Relaxed crystal structures

CaNbBO (Cmcm), relaxed in r2SCAN:
{"group": "Cmcm", "cell": {"a": 3.375, "b": 18.408, "c": 3.283}, "sites": [["Ca", "4c", 0, 0.315, 0.25], ["Nb", "4c", 0, 0.0609, 0.25], ["B", "4c", 0, 0.4679, 0.25], ["O", "4c", 0, 0.1836, 0.25]]}

Ba2CeNbN4 (P4mm), relaxed in r2SCAN:
{"group": "P4mm", "cell": {"a": 4.156, "c": 8.808}, "sites": [["Ba", "1b", 0.5, 0.5, 0.29], ["Ba", "1a", 0, 0, 0.593], ["Ce", "1b", 0.5, 0.5, 0.8811], ["Nb", "1a", 0, 0, 0.0731], ["N", "2c", 0.5, 0, 0.0169], ["N", "1a", 0, 0, 0.2846], ["N", "1b", 0.5, 0.5, 0.6308]]}

Ba2CeNbN4 (P4/nmm), relaxed in r2SCAN:
{"group": "P4/nmm", "origin": 2, "cell": {"a": 4.168, "c": 17.453}, "sites": [["Ba", "2c", 0.25, 0.25, 0.9186], ["Ba", "2c", 0.25, 0.25, 0.4326], ["Ce", "2c", 0.25, 0.25, 0.7149], ["Nb", "2c", 0.25, 0.25, 0.1881], ["N", "4f", 0.75, 0.25, 0.2167], ["N", "2c", 0.25, 0.25, 0.0817], ["N", "2c", 0.25, 0.25, 0.5882]]}

BaNbCN (P4/nmm), relaxed in r2SCAN:
{"group": "P4/nmm", "origin": 2, "cell": {"a": 4.154, "c": 8.126}, "sites": [["Ba", "2c", 0.25, 0.25, 0.6649], ["Nb", "2c", 0.25, 0.25, 0.0809], ["C", "2a", 0.75, 0.25, 0], ["N", "2c", 0.25, 0.25, 0.3132]]}

BaNbCN (P4/nmm), relaxed in PBEsol:
{"group": "P4/nmm", "origin": 2, "cell": {"a": 4.125, "c": 8.024}, "sites": [["Ba", "2c", 0.25, 0.25, 0.6653], ["Nb", "2c", 0.25, 0.25, 0.0801], ["C", "2a", 0.75, 0.25, 0], ["N", "2c", 0.25, 0.25, 0.315]]}

Ba2TaNbC2N2 (Pmma), relaxed in r2SCAN:
{"group": "Pmma", "cell": {"a": 5.866, "b": 5.866, "c": 8.136}, "sites": [["Ba", "2e", 0.25, 0, 0.6653], ["Ba", "2f", 0.25, 0.5, 0.3375], ["Nb", "2e", 0.25, 0, 0.0812], ["Ta", "2f", 0.25, 0.5, 0.9203], ["C", "4g", 0, 0.2512, 0], ["N", "2e", 0.25, 0, 0.3127], ["N", "2f", 0.25, 0.5, 0.6873]]}

SrNbCN (P4/nmm), relaxed in r2SCAN:
{"group": "P4/nmm", "origin": 2, "cell": {"a": 4.066, "c": 7.806}, "sites": [["Sr", "2c", 0.25, 0.25, 0.6595], ["Nb", "2c", 0.25, 0.25, 0.0881], ["C", "2a", 0.75, 0.25, 0], ["N", "2c", 0.25, 0.25, 0.3313]]}

SrNbCN (Pmmn), relaxed in r2SCAN:
{"group": "Pmmn", "origin": 2, "cell": {"a": 4.222, "b": 3.864, "c": 7.859}, "sites": [["Sr", "2a", 0.25, 0.25, 0.6577], ["Nb", "2a", 0.25, 0.25, 0.0878], ["C", "2b", 0.25, 0.75, 0.9696], ["N", "2a", 0.25, 0.25, 0.3302]]}

Ba2HfNbC2ON (Pmma), relaxed in r2SCAN:
{"group": "Pmma", "cell": {"a": 5.924, "b": 5.925, "c": 8.075}, "sites": [["Ba", "2e", 0.25, 0, 0.6652], ["Ba", "2f", 0.25, 0.5, 0.335], ["Nb", "2e", 0.25, 0, 0.0813], ["Hf", "2f", 0.25, 0.5, 0.9191], ["C", "4g", 0, 0.2454, 0], ["N", "2e", 0.25, 0, 0.3188], ["O", "2f", 0.25, 0.5, 0.6678]]}

BaNbSiN (P4/nmm), relaxed in r2SCAN:
{"group": "P4/nmm", "origin": 2, "cell": {"a": 4.769, "c": 8.203}, "sites": [["Ba", "2c", 0.25, 0.25, 0.666], ["Nb", "2c", 0.25, 0.25, 0.1163], ["Si", "2a", 0.75, 0.25, 0], ["N", "2c", 0.25, 0.25, 0.3386]]}

Ba2NbVC2N2 (Pmma), relaxed in r2SCAN:
{"group": "Pmma", "cell": {"a": 5.75, "b": 5.722, "c": 8.044}, "sites": [["Ba", "2e", 0.25, 0, 0.6682], ["Ba", "2f", 0.25, 0.5, 0.3256], ["Nb", "2e", 0.25, 0, 0.0787], ["V", "2f", 0.25, 0.5, 0.9226], ["C", "4g", 0, 0.2618, 0], ["N", "2e", 0.25, 0, 0.3135], ["N", "2f", 0.25, 0.5, 0.7068]]}

Ba8Nb8C7N8 (P-4m2), relaxed in r2SCAN:
{"group": "P-4m2", "cell": {"a": 8.283, "c": 8.201}, "sites": [["Ba", "4j", 0.2513, 0, 0.6645], ["Ba", "4k", 0.2505, 0.5, 0.6608], ["Nb", "4j", 0.2587, 0, 0.0875], ["Nb", "4k", 0.251, 0.5, 0.0752], ["C", "1b", 0.5, 0.5, 0], ["C", "2g", 0, 0.5, -0.0266], ["C", "4h", 0.2419, 0.2419, 0], ["N", "4j", 0.2491, 0, 0.3185], ["N", "4k", 0.2492, 0.5, 0.3047]]}

BaNbCN (Cmce), relaxed in r2SCAN:
{"group": "Cmce", "cell": {"a": 6.177, "b": 12.851, "c": 8.065}, "sites": [["Ba", "8f", 0, 0.3274, 0.0635], ["Nb", "8f", 0, 0.063, 0.1484], ["C", "8f", 0, 0.0943, 0.908], ["N", "8e", 0.25, 0.1339, 0.25]]}

BaNbCN (P4/nmm), relaxed in r2SCAN:
{"group": "P4/nmm", "origin": 2, "cell": {"a": 4.122, "c": 8.58}, "sites": [["Ba", "2c", 0.25, 0.25, 0.6631], ["Nb", "2c", 0.25, 0.25, 0.0781], ["N", "2a", 0.75, 0.25, 0], ["C", "2c", 0.25, 0.25, 0.2969]]}
